Relaxed structures from a DFT study of P on S's site in free-standing monolayer SnS (puckered)

They can include metastable forms and reference structures, such as a clean host or a free molecule. Learned potentials proposed many of the starting structures, and made any amorphous part.

A slab (PS49Sn50, charge -1), relaxed in rev-vdW-DF2:
100
Lattice="20.2639 0 0 0 21.2164 0 0 0 19" pbc="T T F"
Sn 4.041 0.015 8.027
Sn 8.101 0.044 8.03
Sn 12.163 0.044 8.031
Sn 16.223 0.015 8.026
Sn 8.092 4.285 8.041
Sn 12.172 4.285 8.041
Sn 0 8.506 8.049
Sn 4.044 8.516 8.037
Sn 8.104 8.534 8.014
Sn 12.16 8.533 8.015
Sn 16.221 8.515 8.037
Sn 0 12.783 8.027
Sn 4.045 12.776 8.012
Sn 8.099 12.77 7.993
Sn 12.164 12.768 7.993
Sn 16.219 12.775 8.013
Sn -0.001 17.04 8.015
Sn 4.045 17.03 8.013
Sn 8.103 16.994 7.99
Sn 12.161 16.995 7.992
Sn 16.217 17.028 8.016
Sn 0 21.213 7.953
Sn 0 4.222 8.074
Sn 4.018 4.252 8.058
Sn 16.247 4.252 8.058
S 6.071 2.483 8.419
S 10.132 2.499 8.403
S 14.194 2.483 8.419
S 2.019 6.718 8.433
S 6.08 6.74 8.4
S 10.132 6.732 8.392
S 14.185 6.738 8.399
S 18.246 6.717 8.432
S 2.021 10.979 8.398
S 6.06 10.973 8.378
S 10.132 10.961 8.365
S 14.203 10.972 8.379
S 18.243 10.978 8.399
S 2.016 15.23 8.388
S 6.103 15.191 8.352
S 10.132 15.198 8.357
S 14.161 15.191 8.355
S 18.248 15.229 8.389
S 2.063 19.413 8.408
S 18.201 19.414 8.406
S 6.091 19.453 8.389
S 10.132 19.471 8.384
S 14.173 19.454 8.39
S 2.026 2.459 8.479
S 18.239 2.458 8.478
P 0.002 0.21 10.543
S 4.067 0.32 10.594
S 16.197 0.32 10.594
S 8.107 0.369 10.594
S 12.156 0.369 10.594
S 0.001 4.581 10.636
S 4.072 4.622 10.612
S 8.104 4.616 10.601
S 12.16 4.617 10.601
S 16.192 4.622 10.611
S 0 8.864 10.609
S 4.05 8.863 10.597
S 8.105 8.873 10.573
S 12.159 8.871 10.573
S 16.214 8.862 10.597
S 0 13.116 10.588
S 4.049 13.117 10.572
S 8.109 13.083 10.551
S 12.155 13.083 10.551
S 16.215 13.116 10.573
S 4.093 17.289 10.566
S 8.119 17.32 10.553
S 12.145 17.32 10.555
S 16.171 17.289 10.568
S -0.001 17.352 10.585
Sn 6.084 10.665 10.946
Sn 10.132 10.686 10.934
Sn 14.18 10.663 10.946
Sn 6.061 14.936 10.926
Sn 10.131 14.87 10.926
Sn 14.202 14.934 10.928
Sn 10.132 19.119 10.942
Sn 1.951 2.013 11.047
Sn 18.314 2.011 11.046
Sn 6.055 2.141 10.98
Sn 14.208 2.142 10.98
Sn 10.132 2.159 10.967
Sn 2.027 6.367 10.997
Sn 6.069 6.415 10.967
Sn 10.132 6.414 10.957
Sn 14.195 6.414 10.967
Sn 18.238 6.367 10.996
Sn 2.024 10.659 10.963
Sn 18.24 10.659 10.963
Sn 2.034 14.924 10.953
Sn 18.229 14.923 10.955
Sn 6.053 19.091 10.954
Sn 14.21 19.092 10.955
Sn 1.924 19.232 10.99
Sn 18.334 19.23 10.987
